Relaxed crystal structures

ScNi4Al8 (I4/mmm), relaxed in PBE:
{"group": "I4/mmm", "cell": {"a": 8.506, "c": 5.08}, "sites": [["Sc", "2a", 0, 0, 0], ["Ni", "8f", 0.25, 0.25, 0.25], ["Al", "8i", 0.3398, 0, 0], ["Al", "8j", 0.2796, 0.5, 0]]}
